Relaxed point defects in KAlSb4 (Pnma)

Each is one defect in a periodic cell, named by the atoms that it adds and removes. Nearby atoms may have rearranged, and its site needn't be the most stable one. Unless it was free, the lattice is the bulk crystal's, which may come from another functional.

One Al vacancy (Al11K12Sb48, charge +1), loosely relaxed in r2SCAN:
71
Lattice="10.5418 0 0 0 12.7398 0 0 0 18.0968" pbc="T T T"
Sb 10.142 9.323 0.853
Sb 10.21 5.105 0.95
Sb 0.43 0.506 1.1
K 7.117 7.399 1.199
K 7.333 11.644 1.174
K 7.299 3.125 1.276
Sb 3.095 11.82 1.584
Sb 3.475 7.312 1.811
Al 1.883 9.471 2.276
Al 1.816 5.3 2.563
Sb 2.886 2.795 2.672
Sb 6.326 1.078 4.047
Sb 6.406 5.384 4.037
Sb 6.13 9.772 3.993
Sb 4.166 11.94 4.306
Sb 10.045 11.959 4.364
Sb 9.598 3.475 4.526
Sb 4.441 7.508 4.479
Sb 9.693 7.755 4.503
Sb 1.248 1.58 4.835
Sb 4.654 3.282 4.856
Sb 1.255 9.674 4.892
Sb 0.919 5.564 5.05
Al 7.113 9.77 6.541
Al 7.184 1.078 6.607
Al 7.141 5.436 6.628
Sb 8.879 11.79 7.022
Sb 8.613 7.635 7.126
Sb 8.642 3.271 7.184
K 1.939 11.782 7.771
K 1.854 3.296 7.906
K 1.857 7.561 7.874
Sb 4.942 1.07 8.139
Sb 4.866 5.409 8.089
Sb 4.933 9.69 8.147
Sb 5.624 3.263 9.872
Sb 5.652 7.506 9.898
Sb 5.692 11.738 9.999
K 8.69 9.598 10.223
K 8.686 1.101 10.25
K 8.646 5.334 10.268
Sb 1.834 1.042 10.872
Sb 1.809 5.309 10.885
Sb 1.837 9.541 10.886
Al 3.378 3.186 11.392
Al 3.401 7.416 11.407
Al 3.394 11.666 11.42
Sb 9.364 7.383 13.13
Sb 9.414 11.657 13.133
Sb 9.46 3.122 13.231
Sb 0.83 0.97 13.543
Sb 0.78 5.276 13.548
Sb 0.743 9.475 13.525
Sb 6.012 0.981 13.647
Sb 6.105 5.178 13.649
Sb 6.06 9.47 13.602
Sb 4.118 3.152 13.979
Sb 4.189 7.344 13.984
Sb 4.116 11.601 14.007
Al 8.65 7.325 15.726
Al 8.597 11.613 15.701
Al 8.755 3.033 15.83
Sb 7.084 0.995 16.305
Sb 7.153 5.172 16.317
Sb 7.097 9.464 16.262
K 3.425 0.969 16.734
K 3.373 5.207 16.827
K 3.4 9.392 16.804
Sb 0.37 11.351 17.076
Sb 0.383 7.2 17.196
Sb 0.515 2.914 17.362

One Al vacancy (Al11K12Sb48, charge +3), loosely relaxed in r2SCAN:
71
Lattice="10.5418 0 0 0 12.7398 0 0 0 18.0968" pbc="T T T"
Sb 10.145 1.026 0.934
Sb 10.211 9.541 0.912
Sb 10.192 5.318 0.96
K 7.151 3.178 1.116
K 7.176 7.421 1.126
K 7.125 11.698 1.127
Sb 3.405 3.169 1.937
Sb 3.48 7.45 1.864
Sb 3.403 11.721 2.011
Al 1.889 5.346 2.464
Al 1.872 9.547 2.467
Sb 1.694 1.106 2.946
Sb 6.545 1.103 4.043
Sb 6.622 5.213 4.07
Sb 6.75 9.637 4.061
Sb 4.813 7.473 4.355
Sb 4.615 3.185 4.534
Sb 4.747 11.679 4.543
Sb 9.527 3.427 4.639
Sb 9.698 7.413 4.648
Sb 9.467 11.457 4.574
Sb 1.09 5.293 5.03
Sb 1.002 9.578 4.998
Al 7.135 1.088 6.677
Al 7.141 5.31 6.721
Al 7.166 9.533 6.722
Sb 8.758 3.166 7.309
Sb 8.726 7.416 7.295
Sb 8.74 11.727 7.26
K 1.839 3.208 7.92
K 1.806 7.443 7.943
K 1.827 11.654 7.91
Sb 4.827 1.072 8.075
Sb 4.841 5.302 8.129
Sb 4.839 9.554 8.086
Sb 5.59 3.164 9.904
Sb 5.614 7.446 9.894
Sb 5.588 11.69 9.867
K 8.615 1.065 10.408
K 8.617 5.298 10.381
K 8.631 9.573 10.361
Sb 1.789 1.055 10.9
Sb 1.796 5.309 10.913
Sb 1.793 9.552 10.916
Al 3.343 3.179 11.428
Al 3.361 7.432 11.42
Al 3.355 11.676 11.417
Sb 9.418 3.184 13.227
Sb 9.374 7.432 13.185
Sb 9.394 11.68 13.209
Sb 0.774 1.027 13.558
Sb 6.017 1.041 13.632
Sb 0.757 5.306 13.569
Sb 6.029 5.265 13.631
Sb 0.747 9.523 13.565
Sb 6.04 9.542 13.634
Sb 4.106 3.177 14.003
Sb 4.144 7.429 13.986
Sb 4.116 11.677 13.995
Al 8.642 3.174 15.786
Al 8.623 7.424 15.756
Al 8.641 11.681 15.777
Sb 7.071 1.056 16.283
Sb 7.073 5.297 16.284
Sb 7.079 9.556 16.29
K 3.369 5.308 16.832
K 3.377 9.527 16.836
K 3.397 1.051 16.895
Sb 0.368 7.408 17.208
Sb 0.414 11.674 17.228
Sb 0.383 3.171 17.286

One Al vacancy (Al11K12Sb48, charge -1), relaxed in r2SCAN:
71
Lattice="10.5418 0 0 0 12.7398 0 0 0 18.0968" pbc="T T T"
Sb 10.164 5.313 0.86
Sb 10.163 9.54 0.851
K 7.331 3.134 1.152
K 7.175 7.427 1.161
K 7.338 11.713 1.163
Sb 3.395 3.152 1.814
Sb 3.448 7.434 1.787
Sb 3.384 11.721 1.809
Sb 1.332 1.07 2.003
Al 1.869 5.317 2.347
Al 1.862 9.543 2.341
Sb 6.415 1.046 4.047
Sb 6.402 5.266 4.02
Sb 6.393 9.577 4.032
Sb 4.516 7.44 4.426
Sb 4.484 3.168 4.458
Sb 9.813 7.442 4.546
Sb 4.464 11.723 4.451
Sb 9.827 3.197 4.596
Sb 9.836 11.684 4.593
Sb 1.219 1.049 4.967
Sb 1.192 5.306 4.961
Sb 1.197 9.524 4.957
Al 7.172 1.058 6.633
Al 7.162 5.299 6.612
Al 7.165 9.566 6.62
Sb 8.709 3.185 7.219
Sb 8.7 7.431 7.176
Sb 8.72 11.681 7.217
K 1.866 7.425 7.845
K 1.869 11.655 7.845
K 1.859 3.198 7.852
Sb 4.885 1.056 8.09
Sb 4.887 5.317 8.085
Sb 4.895 9.554 8.1
Sb 5.582 3.185 9.898
Sb 5.604 7.425 9.912
Sb 5.587 11.677 9.917
K 8.606 1.067 10.29
K 8.613 5.309 10.262
K 8.614 9.563 10.262
Sb 1.762 1.06 10.848
Sb 1.77 9.538 10.846
Sb 1.768 5.32 10.853
Al 3.312 3.192 11.384
Al 3.337 7.429 11.406
Al 3.309 11.671 11.39
Sb 9.34 3.198 13.139
Sb 9.332 7.444 13.116
Sb 9.354 11.685 13.144
Sb 0.718 1.051 13.511
Sb 0.705 5.295 13.518
Sb 0.716 9.537 13.51
Sb 5.97 1.044 13.577
Sb 6.006 5.277 13.607
Sb 5.997 9.554 13.616
Sb 4.067 3.197 13.961
Sb 4.098 7.439 13.993
Sb 4.055 11.687 13.971
Al 8.61 7.431 15.714
Al 8.694 3.178 15.764
Al 8.7 11.683 15.77
Sb 7.085 1.057 16.196
Sb 7.07 5.286 16.253
Sb 7.071 9.574 16.259
K 3.342 1.071 16.786
K 3.205 5.263 16.797
K 3.178 9.609 16.799
Sb 0.344 7.416 17.166
Sb 0.275 3.058 17.384
Sb 0.261 11.82 17.413

One Al vacancy (Al11K12Sb48, charge +2, atomic moments summing to 0.4 μB), loosely relaxed in r2SCAN:
71
Lattice="10.5418 0 0 0 12.7398 0 0 0 18.0968" pbc="T T T"
Sb 10.178 1.042 0.945
Sb 10.183 9.546 0.919
Sb 10.193 5.323 0.951
K 7.113 11.686 1.135
K 7.143 3.206 1.158
K 7.158 7.416 1.152
Sb 3.478 7.441 1.844
Sb 3.421 3.165 1.908
Sb 3.445 11.673 1.913
Al 1.873 9.531 2.428
Al 1.9 5.337 2.451
Sb 1.752 1.046 2.907
Sb 6.486 1.104 4.07
Sb 6.534 5.257 4.097
Sb 6.681 9.627 4.094
Sb 4.701 7.48 4.401
Sb 4.549 3.207 4.538
Sb 4.675 11.674 4.507
Sb 9.67 3.302 4.612
Sb 9.463 11.441 4.581
Sb 9.769 7.358 4.658
Sb 1.166 5.274 5.034
Sb 1.026 9.582 4.98
Al 7.146 1.094 6.688
Al 7.147 5.307 6.721
Al 7.188 9.531 6.734
Sb 8.74 3.188 7.279
Sb 8.733 7.42 7.294
Sb 8.745 11.733 7.268
K 1.829 3.199 7.904
K 1.826 7.434 7.924
K 1.844 11.665 7.897
Sb 4.848 1.07 8.106
Sb 4.858 5.322 8.141
Sb 4.87 9.575 8.122
Sb 5.58 3.178 9.923
Sb 5.602 7.451 9.925
Sb 5.598 11.698 9.916
K 8.615 1.087 10.389
K 8.623 5.301 10.366
K 8.633 9.572 10.359
Sb 1.789 1.058 10.906
Sb 1.795 5.309 10.918
Sb 1.79 9.554 10.916
Al 3.339 3.182 11.446
Al 3.35 7.436 11.441
Al 3.348 11.678 11.435
Sb 9.41 3.184 13.197
Sb 9.375 7.436 13.17
Sb 9.399 11.685 13.188
Sb 0.773 1.034 13.568
Sb 6.021 1.043 13.63
Sb 0.751 5.302 13.572
Sb 6.035 5.275 13.622
Sb 0.747 9.526 13.57
Sb 6.04 9.547 13.63
Sb 4.115 3.187 14.019
Sb 4.143 7.437 14.005
Sb 4.116 11.683 14.011
Al 8.624 7.43 15.743
Al 8.635 3.18 15.76
Al 8.633 11.685 15.755
Sb 7.072 1.061 16.285
Sb 7.073 5.302 16.28
Sb 7.078 9.556 16.289
K 3.369 5.321 16.837
K 3.378 9.536 16.839
K 3.412 1.057 16.891
Sb 0.363 7.423 17.208
Sb 0.382 11.681 17.234
Sb 0.371 3.176 17.268

One Al vacancy (Al11K12Sb48, charge -2, atomic moments summing to 0.3 μB), loosely relaxed in r2SCAN:
71
Lattice="10.5418 0 0 0 12.7398 0 0 0 18.0968" pbc="T T T"
Sb 10.169 9.557 0.845
Sb 10.163 5.319 0.857
K 7.353 3.117 1.186
K 7.181 7.422 1.191
K 7.344 11.71 1.192
Sb 3.393 3.161 1.833
Sb 3.454 7.439 1.787
Sb 3.382 11.727 1.84
Sb 1.343 1.083 2.044
Al 1.87 5.326 2.359
Al 1.868 9.542 2.357
Sb 6.45 1.027 4.048
Sb 6.434 5.237 4.023
Sb 6.465 9.554 4.022
Sb 4.526 7.442 4.432
Sb 4.463 3.165 4.483
Sb 9.771 7.455 4.545
Sb 4.474 11.703 4.473
Sb 9.795 3.198 4.579
Sb 9.802 11.689 4.584
Sb 1.23 1.038 4.978
Sb 1.201 5.299 4.96
Sb 1.21 9.511 4.962
Al 7.18 1.052 6.628
Al 7.169 5.295 6.61
Al 7.18 9.558 6.614
Sb 8.716 3.18 7.222
Sb 8.707 7.425 7.196
Sb 8.726 11.679 7.227
K 1.863 3.201 7.817
K 1.864 7.423 7.815
K 1.876 11.652 7.815
Sb 4.879 1.064 8.084
Sb 4.878 5.317 8.074
Sb 4.889 9.561 8.08
Sb 5.586 3.194 9.899
Sb 5.602 7.433 9.899
Sb 5.586 11.679 9.912
K 8.613 5.312 10.244
K 8.609 9.561 10.245
K 8.603 1.066 10.269
Sb 1.763 1.061 10.845
Sb 1.765 5.321 10.846
Sb 1.763 9.537 10.835
Al 3.315 3.195 11.378
Al 3.339 7.432 11.394
Al 3.309 11.668 11.379
Sb 9.342 3.199 13.132
Sb 9.336 7.443 13.119
Sb 9.353 11.683 13.133
Sb 0.718 1.049 13.508
Sb 0.712 5.292 13.516
Sb 0.72 9.537 13.505
Sb 5.948 1.045 13.574
Sb 5.994 5.286 13.606
Sb 5.983 9.56 13.619
Sb 4.05 3.207 13.963
Sb 4.08 7.445 13.988
Sb 4.029 11.687 13.969
Al 8.611 7.431 15.718
Al 8.693 3.189 15.758
Al 8.698 11.681 15.76
Sb 7.089 1.061 16.182
Sb 7.064 5.289 16.254
Sb 7.072 9.573 16.261
K 3.33 1.074 16.812
K 3.189 5.264 16.818
K 3.168 9.615 16.822
Sb 0.343 7.424 17.169
Sb 0.257 3.056 17.386
Sb 0.262 11.827 17.389

One Sb vacancy (Al12K12Sb47, charge +1), loosely relaxed in r2SCAN:
71
Lattice="10.5418 0 0 0 12.7398 0 0 0 18.0968" pbc="T T T"
Sb 10.329 1.105 0.93
Sb 10.184 9.545 0.932
Sb 10.419 5.216 0.969
K 7.408 3.203 1.241
K 7.256 7.361 1.253
K 7.228 11.726 1.261
Sb 3.538 7.426 1.816
Sb 3.523 11.663 1.797
Al 1.906 9.532 2.377
Al 1.964 0.943 2.53
Al 2.114 5.265 2.533
Sb 6.11 1.251 3.967
Sb 6.115 5.159 4.004
Sb 6.528 9.536 4.018
Sb 3.848 3.286 4.093
Sb 4.562 11.647 4.441
Sb 4.543 7.518 4.466
Sb 9.799 7.469 4.463
Sb 9.854 11.736 4.477
Sb 9.884 3.192 4.573
Sb 1.161 9.557 4.969
Sb 1.245 1.06 5.097
Sb 1.211 5.323 5.058
Al 7.05 1.144 6.532
Al 7.047 5.226 6.547
Al 7.186 9.551 6.606
Sb 8.642 7.358 7.074
Sb 8.655 11.765 7.062
Sb 8.674 3.185 7.158
K 1.867 3.203 7.929
K 1.858 7.449 7.904
K 1.87 11.653 7.92
Sb 4.875 1.074 8.145
Sb 4.924 9.561 8.107
Sb 4.872 5.299 8.156
Sb 5.639 7.438 9.925
Sb 5.635 11.678 9.926
Sb 5.63 3.182 9.958
K 8.654 1.058 10.229
K 8.65 5.315 10.234
K 8.649 9.554 10.225
Sb 1.815 1.057 10.911
Sb 1.816 5.314 10.915
Sb 1.804 9.555 10.919
Al 3.38 7.44 11.432
Al 3.38 11.675 11.435
Al 3.366 3.185 11.45
Sb 9.372 3.189 13.144
Sb 9.362 7.433 13.17
Sb 9.354 11.689 13.158
Sb 0.733 1.036 13.551
Sb 0.737 5.288 13.557
Sb 0.724 9.54 13.562
Sb 6.031 1.053 13.657
Sb 6.03 5.282 13.655
Sb 6.069 9.533 13.656
Sb 4.108 3.193 14.036
Sb 4.135 7.449 14.013
Sb 4.139 11.671 14.015
Al 8.649 3.181 15.738
Al 8.654 7.413 15.772
Al 8.644 11.686 15.759
Sb 7.089 1.069 16.313
Sb 7.09 5.293 16.309
Sb 7.111 9.547 16.321
K 3.375 1.011 16.808
K 3.378 5.355 16.819
K 3.407 9.544 16.847
Sb 0.451 3.167 17.134
Sb 0.406 7.414 17.249
Sb 0.399 11.663 17.23

One Sb vacancy (Al12K12Sb47, charge -1), relaxed in r2SCAN:
71
Lattice="10.5418 0 0 0 12.7398 0 0 0 18.0968" pbc="T T T"
Sb 10.196 9.486 0.933
Sb 10.192 5.406 0.962
K 7.213 3.201 1.228
K 7.146 7.441 1.209
K 7.252 11.674 1.202
Al 1.467 1.079 1.735
Sb 3.372 11.765 1.73
Sb 3.385 3.123 1.762
Sb 3.483 7.436 1.843
Al 1.942 5.302 2.381
Al 1.939 9.573 2.363
Sb 6.492 1.054 4.035
Sb 6.412 5.305 4.068
Sb 6.383 9.579 4.058
Sb 0.934 1.07 4.394
Sb 4.523 3.155 4.409
Sb 4.49 11.773 4.382
Sb 9.661 3.316 4.503
Sb 4.5 7.467 4.498
Sb 9.666 11.605 4.495
Sb 9.863 7.444 4.575
Sb 1.179 5.263 4.966
Sb 1.186 9.585 4.951
Al 7.195 1.065 6.636
Al 7.184 9.579 6.64
Al 7.186 5.308 6.652
Sb 8.746 3.183 7.209
Sb 8.726 7.444 7.203
Sb 8.751 11.695 7.208
K 1.899 3.14 7.721
K 1.901 11.72 7.704
K 1.879 7.43 7.824
Sb 4.907 1.065 8.091
Sb 4.912 5.317 8.125
Sb 4.917 9.554 8.124
Sb 5.637 3.173 9.911
Sb 5.652 7.431 9.936
Sb 5.639 11.691 9.911
K 8.661 5.282 10.325
K 8.661 9.585 10.302
K 8.649 1.07 10.389
Sb 1.816 1.059 10.858
Sb 1.817 5.311 10.881
Sb 1.824 9.536 10.87
Al 3.372 3.187 11.398
Al 3.397 7.422 11.44
Al 3.369 11.669 11.389
Sb 9.389 7.438 13.148
Sb 9.478 3.16 13.335
Sb 9.481 11.693 13.295
Sb 0.803 9.498 13.544
Sb 0.887 1.027 13.562
Sb 6.004 1.034 13.608
Sb 0.794 5.322 13.558
Sb 6.081 9.554 13.642
Sb 6.104 5.249 13.653
Sb 4.123 3.207 13.984
Sb 4.2 7.422 14.031
Sb 4.098 11.665 13.983
Al 8.681 7.429 15.75
Al 8.769 11.738 15.909
Al 8.768 3.089 15.952
Sb 7.062 1.043 16.256
Sb 7.175 5.263 16.308
Sb 7.158 9.582 16.293
K 3.366 1.072 16.768
K 3.227 5.225 16.877
K 3.257 9.624 16.855
Sb 0.422 7.429 17.169
Sb 0.285 11.894 17.681
Sb 0.193 2.896 17.845

One Sb vacancy (Al12K12Sb47, charge -3), relaxed in r2SCAN:
71
Lattice="10.5418 0 0 0 12.7398 0 0 0 18.0968" pbc="T T T"
Sb 10.209 1.089 0.933
Sb 10.241 5.323 0.891
Sb 10.211 9.546 0.901
K 7.173 3.196 1.307
K 7.205 11.686 1.342
K 7.215 7.417 1.353
Sb 3.506 3.208 1.79
Sb 3.481 7.411 1.838
Sb 3.497 11.685 1.781
Al 1.966 1.087 2.414
Al 1.962 9.561 2.381
Al 1.913 5.286 2.473
Sb 6.418 9.556 4.081
Sb 6.434 1.062 4.153
Sb 6.435 5.288 4.161
Sb 4.5 3.197 4.466
Sb 4.523 7.425 4.493
Sb 9.895 7.358 4.49
Sb 4.403 11.769 4.497
Sb 9.997 11.803 4.561
Sb 0.808 4.916 4.819
Sb 1.195 9.551 4.945
Sb 1.419 1.09 4.982
Al 7.258 9.559 6.607
Al 7.287 1.174 6.713
Al 7.31 5.195 6.711
Sb 8.785 7.421 7.143
Sb 8.783 11.71 7.158
Sb 8.849 3.174 7.309
K 1.935 7.251 7.519
K 1.867 3.187 7.74
K 1.951 11.68 7.733
Sb 4.973 9.563 8.139
Sb 4.944 1.073 8.184
Sb 4.961 5.292 8.164
Sb 5.644 3.187 10.009
Sb 5.635 7.433 9.969
Sb 5.632 11.674 9.993
K 8.676 5.295 10.142
K 8.685 9.568 10.113
K 8.657 1.103 10.172
Sb 1.797 9.553 10.839
Sb 1.801 1.064 10.874
Sb 1.799 5.317 10.863
Al 3.343 3.194 11.424
Al 3.349 7.44 11.418
Al 3.34 11.676 11.433
Sb 9.298 3.206 13.098
Sb 9.276 7.463 13.078
Sb 9.289 11.691 13.103
Sb 0.668 1.05 13.506
Sb 0.659 5.322 13.49
Sb 0.673 9.545 13.478
Sb 5.94 1.055 13.664
Sb 5.95 5.298 13.663
Sb 5.95 9.553 13.678
Sb 4.022 3.204 14.044
Sb 4.03 7.448 14.038
Sb 4.019 11.692 14.051
Al 8.611 3.191 15.709
Al 8.61 7.452 15.699
Al 8.607 11.684 15.72
Sb 7.061 1.068 16.294
Sb 7.073 5.321 16.292
Sb 7.06 9.561 16.312
K 3.367 1.074 16.95
K 3.355 5.324 16.968
K 3.382 9.55 16.962
Sb 0.353 7.455 17.128
Sb 0.34 3.18 17.164
Sb 0.336 11.697 17.193

One Sb vacancy (Al12K12Sb47, charge -2, atomic moments summing to 0.4 μB), relaxed in r2SCAN:
71
Lattice="10.5418 0 0 0 12.7398 0 0 0 18.0968" pbc="T T T"
Sb 10.203 1.071 0.932
Sb 10.163 5.294 0.872
Sb 10.187 9.543 0.91
K 7.127 3.188 1.267
K 7.158 7.417 1.313
K 7.192 11.674 1.307
Sb 3.463 3.191 1.82
Sb 3.491 11.645 1.794
Sb 3.368 7.333 1.92
Al 1.955 1.046 2.418
Al 1.925 9.543 2.401
Al 1.788 5.192 2.515
Sb 6.425 1.059 4.112
Sb 6.424 5.304 4.132
Sb 6.413 9.539 4.074
Sb 4.512 3.193 4.477
Sb 4.515 7.424 4.529
Sb 4.417 11.75 4.497
Sb 9.856 7.38 4.552
Sb 9.987 11.797 4.568
Sb 1.432 1.066 4.992
Sb 0.802 4.932 4.99
Sb 1.187 9.546 4.97
Al 7.341 1.192 6.636
Al 7.231 9.595 6.613
Al 7.288 5.272 6.675
Sb 8.937 3.266 7.104
Sb 8.759 7.473 7.186
Sb 8.791 11.724 7.161
K 1.931 7.296 7.609
K 1.969 3.155 7.785
K 1.976 11.693 7.753
Sb 4.958 9.587 8.14
Sb 5.036 1.109 8.16
Sb 4.986 5.31 8.167
Sb 5.66 3.211 10.025
Sb 5.644 7.458 9.967
Sb 5.659 11.695 9.981
K 8.697 1.144 10.104
K 8.694 5.297 10.119
K 8.69 9.587 10.141
Sb 1.808 9.56 10.835
Sb 1.81 1.065 10.866
Sb 1.809 5.314 10.858
Al 3.353 3.193 11.437
Al 3.355 7.443 11.415
Al 3.36 11.683 11.423
Sb 9.313 3.201 13.091
Sb 9.298 7.452 13.075
Sb 9.309 11.704 13.094
Sb 0.689 1.054 13.494
Sb 0.677 5.311 13.486
Sb 0.681 9.548 13.47
Sb 5.94 1.054 13.663
Sb 5.948 5.3 13.653
Sb 5.956 9.548 13.653
Sb 4.034 7.451 14.033
Sb 4.028 11.684 14.043
Sb 4.027 3.205 14.053
Al 8.607 3.183 15.701
Al 8.614 7.441 15.692
Al 8.611 11.683 15.709
Sb 7.062 1.061 16.29
Sb 7.072 5.314 16.28
Sb 7.067 9.555 16.285
K 3.373 1.054 16.954
K 3.361 5.319 16.969
K 3.385 9.529 16.968
Sb 0.337 3.169 17.167
Sb 0.34 7.431 17.168
Sb 0.334 11.68 17.197

One interstitial K atom (Al12K13Sb48, charge +1), relaxed in r2SCAN:
73
Lattice="10.5418 0 0 0 12.7398 0 0 0 18.0968" pbc="T T T"
Sb 10.319 0.983 0.807
Sb 10.311 9.752 0.808
K 5.48 5.353 0.894
Sb 10.209 5.368 0.888
K 7.2 11.738 1.229
K 7.663 2.945 1.429
K 7.647 7.776 1.376
Sb 3.382 3.152 1.877
Sb 3.374 7.556 1.879
Sb 3.577 11.727 1.859
Al 1.929 1.002 2.418
Al 1.909 5.35 2.397
Al 1.926 9.71 2.415
Sb 6.496 1.084 4.125
Sb 6.542 5.344 4.091
Sb 6.5 9.61 4.11
Sb 4.597 3.25 4.475
Sb 4.604 7.493 4.472
Sb 4.589 11.736 4.52
Sb 9.853 3.244 4.593
Sb 9.849 7.498 4.581
Sb 9.785 11.747 4.61
Sb 1.186 1.071 4.988
Sb 1.213 5.348 4.986
Sb 1.179 9.626 4.984
Al 7.206 1.116 6.711
Al 7.227 5.361 6.698
Al 7.209 9.606 6.699
Sb 8.772 3.235 7.23
Sb 8.775 7.488 7.221
Sb 8.75 11.731 7.26
K 1.909 3.236 7.862
K 1.914 7.493 7.855
K 1.9 11.73 7.871
Sb 4.918 1.121 8.145
Sb 4.929 5.374 8.12
Sb 4.92 9.621 8.137
Sb 5.633 3.252 9.939
Sb 5.635 7.491 9.938
Sb 5.641 11.736 9.951
K 8.667 1.129 10.237
K 8.674 9.618 10.231
K 8.667 5.376 10.256
Sb 1.814 1.117 10.868
Sb 1.82 5.38 10.883
Sb 1.814 9.635 10.868
Al 3.359 3.242 11.41
Al 3.363 7.517 11.411
Al 3.374 11.746 11.432
Sb 9.342 3.246 13.095
Sb 9.338 7.534 13.099
Sb 9.332 11.757 13.076
Sb 0.71 1.105 13.495
Sb 0.682 5.366 13.493
Sb 6.013 5.362 13.518
Sb 0.712 9.62 13.497
Sb 6.047 1.091 13.631
Sb 6.045 9.633 13.63
Sb 4.141 3.238 13.974
Sb 4.138 7.531 13.975
Sb 4.109 11.757 14.022
Al 8.646 3.216 15.687
Al 8.644 7.546 15.688
Al 8.661 11.753 15.682
Sb 7.146 5.38 16.124
Sb 7.104 1.115 16.287
Sb 7.102 9.648 16.285
K 2.996 5.377 16.46
K 3.469 1.146 16.89
K 3.466 9.592 16.894
Sb 0.505 11.737 16.985
Sb 0.363 3.217 17.181
Sb 0.362 7.522 17.18

One interstitial Al atom (Al13K12Sb48, charge +1), loosely relaxed in r2SCAN:
73
Lattice="10.5418 0 0 0 12.7398 0 0 0 18.0968" pbc="T T T"
Sb 10.145 1.076 0.887
Sb 10.182 5.346 0.924
Sb 10.192 9.589 0.901
K 7.092 7.326 0.955
K 7.143 3.273 1.072
K 7.134 11.655 1.191
Sb 3.458 3.176 1.821
Sb 3.493 7.467 1.782
Sb 3.493 11.692 1.968
Al 1.948 5.337 2.347
Al 1.864 1.067 2.37
Al 1.92 9.546 2.394
Sb 7.059 9.045 3.923
Sb 6.508 1.32 3.967
Sb 6.335 5.342 4.103
Sb 4.6 7.624 4.407
Sb 9.778 11.659 4.437
Sb 4.357 3.332 4.512
Sb 9.771 3.318 4.542
Sb 9.909 7.347 4.694
Sb 4.194 12.327 4.664
Sb 1.019 1.096 4.939
Sb 1.389 5.196 4.971
Sb 1.192 9.533 4.982
Al 6.662 11.447 4.97
Al 7.132 1.232 6.61
Al 7.163 5.291 6.684
Al 7.243 9.212 6.662
Sb 8.524 11.632 7.038
Sb 8.784 3.216 7.226
Sb 8.877 7.267 7.371
K 1.873 11.698 7.807
K 1.86 3.178 7.887
K 1.934 7.386 7.865
Sb 4.9 9.484 7.999
Sb 4.875 1.105 8.086
Sb 4.908 5.282 8.164
Sb 5.632 11.636 9.784
Sb 5.601 7.443 9.922
Sb 5.621 3.156 9.963
K 8.617 1.06 10.268
K 8.601 5.269 10.348
K 8.616 9.527 10.3
Sb 1.798 1.033 10.827
Sb 1.781 9.563 10.813
Sb 1.795 5.299 10.868
Al 3.38 11.658 11.336
Al 3.329 3.165 11.41
Al 3.324 7.444 11.393
Sb 9.423 3.171 13.123
Sb 9.39 7.433 13.115
Sb 9.351 11.698 13.106
Sb 0.769 1.008 13.488
Sb 0.766 5.287 13.526
Sb 5.951 5.291 13.528
Sb 0.733 9.557 13.47
Sb 6.017 1.07 13.581
Sb 6.034 9.529 13.565
Sb 4.126 11.685 13.921
Sb 4.065 3.182 13.996
Sb 4.087 7.468 13.97
Al 8.638 3.175 15.688
Al 8.631 7.448 15.684
Al 8.632 11.689 15.697
Sb 7.071 5.302 16.146
Sb 7.069 1.061 16.236
Sb 7.07 9.568 16.221
K 3.358 5.33 16.827
K 3.371 9.591 16.839
K 3.388 1.047 16.871
Sb 0.345 3.216 17.207
Sb 0.347 7.456 17.19
Sb 0.361 11.705 17.179

One interstitial Al atom (Al13K12Sb48, charge +3), loosely relaxed in r2SCAN:
73
Lattice="10.5418 0 0 0 12.7398 0 0 0 18.0968" pbc="T T T"
Sb 10.078 1.087 0.906
Sb 10.203 5.299 0.923
Sb 10.088 9.524 0.904
K 7.135 3.216 1.146
K 7.141 7.395 1.148
K 7.063 11.666 1.081
Sb 3.524 3.254 1.783
Sb 3.524 7.358 1.772
Sb 3.318 11.686 1.919
Al 1.905 5.305 2.414
Al 1.927 9.319 2.441
Al 0.574 11.685 2.415
Al 1.917 1.299 2.453
Sb 6.433 0.989 3.977
Sb 6.515 5.3 4.019
Sb 6.406 9.595 3.979
Sb 4.611 3.205 4.432
Sb 4.578 7.428 4.431
Sb 4.487 11.698 4.542
Sb 9.725 3.226 4.554
Sb 9.751 7.425 4.558
Sb 9.798 11.683 4.752
Sb 1.132 1.119 5.031
Sb 1.13 5.292 4.987
Sb 1.166 9.472 5.027
Al 7.029 1.125 6.6
Al 7.154 5.312 6.634
Al 7.02 9.486 6.601
Sb 8.663 3.163 7.198
Sb 8.664 7.457 7.195
Sb 8.198 11.671 7.636
Sb 4.663 1.204 7.911
K 1.718 3.27 7.939
K 1.716 7.351 7.936
Sb 4.664 9.414 7.924
K 1.656 11.674 7.924
Sb 4.866 5.319 8.076
Sb 5.577 11.68 9.443
Sb 5.616 3.148 9.812
Sb 5.622 7.469 9.827
K 8.613 5.307 10.33
K 8.692 1.142 10.391
K 8.695 9.474 10.396
Sb 1.921 1.052 10.874
Sb 1.837 5.313 10.931
Sb 1.92 9.566 10.885
Al 3.432 3.208 11.394
Al 3.435 7.412 11.405
Al 3.484 11.679 11.395
Sb 9.502 11.687 13.149
Sb 9.568 3.184 13.181
Sb 9.56 7.434 13.191
Sb 0.9 1.007 13.556
Sb 6.15 1.084 13.559
Sb 0.912 5.283 13.615
Sb 6.112 5.293 13.566
Sb 6.158 9.497 13.557
Sb 0.889 9.564 13.566
Sb 4.297 11.681 13.925
Sb 4.204 3.195 13.96
Sb 4.214 7.444 13.969
Al 8.719 3.171 15.725
Al 8.714 7.444 15.735
Al 8.637 11.683 15.691
Sb 7.121 1.078 16.24
Sb 7.171 5.304 16.22
Sb 7.123 9.541 16.239
K 3.432 1.071 16.774
K 3.515 5.309 16.77
K 3.426 9.556 16.778
Sb 0.458 3.205 17.212
Sb 0.452 7.399 17.214
Sb 0.366 11.676 17.208
